Relaxed structures: Im-3m Li(100) on Pm-3m LaSn3(100)

2 cells of Li(100) on 1 of LaSn3(100), with [011] along [010]; the film is strained by −2.7% and −2.7% in the plane and +5.4% along its normal. The learned potential PET-MAD placed the film on the substrate, for up to three pairs of terminations. DFT then relaxed up to 6 Å on each side of the interface, with the rest of the substrate held and the rest of the film rigid, and the same atoms of each slab alone.

The interface (3 La, 14 Li and 9 Sn atoms), relaxed in r2SCAN+rVV10:
26
Lattice="4.7812 0 0 0 4.7812 0 0 0 38.4" pbc="T T F"
La 4.77 0.001 7.257
Sn 2.377 2.389 7.255
Sn 2.391 0.004 9.512
Sn 0.001 2.393 9.514
La 0 0 11.851
Sn 2.391 2.391 11.851
Sn 2.391 0 14.242
Sn 0 2.391 14.242
Sn 2.402 2.396 16.546
La 0.024 0.006 16.631
Sn 4.497 2.401 19.112
Sn 2.424 4.763 19.099
Li 0.054 0.013 20.544
Li 2.104 2.375 20.657
Li 4.58 2.4 22.245
Li 2.368 4.776 22.234
Li 4.724 0.011 24.066
Li 2.245 2.395 24.095
Li 2.292 0.012 25.945
Li 4.683 2.402 25.945
Li 4.679 0.015 27.722
Li 2.289 2.405 27.722
Li 2.288 0.019 29.516
Li 4.678 2.41 29.516
Li 4.675 0.022 31.45
Li 2.284 2.413 31.45

The slab of Pm-3m LaSn3(100) alone (3 La and 9 Sn atoms), relaxed in r2SCAN+rVV10:
12
Lattice="4.7812 0 0 0 4.7812 0 0 0 25.6" pbc="T T F"
La 4.77 0.001 6.846
Sn 2.377 2.389 6.845
Sn 2.391 0.004 9.101
Sn 0.001 2.393 9.104
La 0 0 11.441
Sn 2.391 2.391 11.441
Sn 2.391 0 13.831
Sn 0 2.391 13.831
La 0.001 0.001 16.11
Sn 2.391 2.392 16.413
Sn 2.39 0.001 18.698
Sn 0.005 2.393 18.692

The strained slab of Im-3m Li(100) alone (14 Li atoms), relaxed in r2SCAN+rVV10:
14
Lattice="4.7812 0 0 0 4.7812 0 0 0 24" pbc="T T F"
Li 4.694 0.024 6.398
Li 2.303 2.415 6.397
Li 2.305 0.022 8.275
Li 4.696 2.413 8.275
Li 4.698 0.019 10.12
Li 2.308 2.41 10.12
Li 2.31 0.018 11.977
Li 4.7 2.408 11.977
Li 4.697 0.021 13.754
Li 2.307 2.411 13.754
Li 2.305 0.025 15.548
Li 4.696 2.416 15.548
Li 4.693 0.028 17.482
Li 2.302 2.419 17.482

The interface (3 La, 14 Li and 9 Sn atoms), relaxed in r2SCAN+rVV10:
26
Lattice="4.7812 0 0 0 4.7812 0 0 0 38.4" pbc="T T F"
Sn 4.775 2.398 6.769
Sn 2.395 4.755 6.762
Sn 2.393 2.389 8.886
La 4.778 0 9.384
Sn 2.391 0 11.633
Sn 0 2.391 11.633
La 0 0 14.024
Sn 2.391 2.391 14.024
Sn 4.779 2.391 16.379
Sn 2.39 4.77 16.38
La 0 0.002 18.625
Sn 2.39 2.394 19.488
Li 2.392 0.004 21
Li 0.001 2.395 21
Li 2.395 2.397 22.601
Li 0.005 0.007 22.761
Li 2.399 0.007 24.542
Li 0.009 2.398 24.542
Li 0.011 0.008 26.457
Li 2.401 2.399 26.457
Li 2.398 0.011 28.233
Li 0.007 2.402 28.233
Li 0.006 0.016 30.027
Li 2.397 2.406 30.027
Li 2.393 0.019 31.961
Li 0.003 2.409 31.961

The slab of Pm-3m LaSn3(100) alone (3 La and 9 Sn atoms), relaxed in r2SCAN+rVV10:
12
Lattice="4.7812 0 0 0 4.7812 0 0 0 25.6" pbc="T T F"
Sn 4.775 2.398 6.872
Sn 2.395 4.755 6.865
Sn 2.393 2.389 8.989
La 4.778 0 9.487
Sn 2.391 0 11.736
Sn 0 2.391 11.736
La 0 0 14.127
Sn 2.391 2.391 14.127
Sn 4.779 2.392 16.499
Sn 2.391 4.775 16.499
La 0.001 0.004 18.7
Sn 2.392 2.395 18.859
